Relaxed crystal structures

Ru3Si (P4/mmm), relaxed in PBEsol:
{"group": "P4/mmm", "cell": {"a": 2.797, "c": 6.576}, "sites": [["Ru", "1a", 0, 0, 0], ["Ru", "2h", 0.5, 0.5, 0.2785], ["Si", "1b", 0, 0, 0.5]]}

NbRu35 (P-6m2), no spin, relaxed in r2SCAN:
{"group": "P-6m2", "cell": {"a": 8.133, "c": 8.549}, "sites": [["Nb", "1a", 0, 0, 0], ["Ru", "1c", "1/3", "2/3", 0], ["Ru", "1e", "2/3", "1/3", 0], ["Ru", "6l", 0.3366, 0.0008, 0], ["Ru", "1b", 0, 0, 0.5], ["Ru", "1d", "1/3", "2/3", 0.5], ["Ru", "1f", "2/3", "1/3", 0.5], ["Ru", "6m", 0.3357, 0.002, 0.5], ["Ru", "6n", 0.1122, 0.8878, 0.2535], ["Ru", "6n", 0.4444, 0.5556, 0.2504], ["Ru", "6n", 0.7784, 0.2216, 0.2498]]}
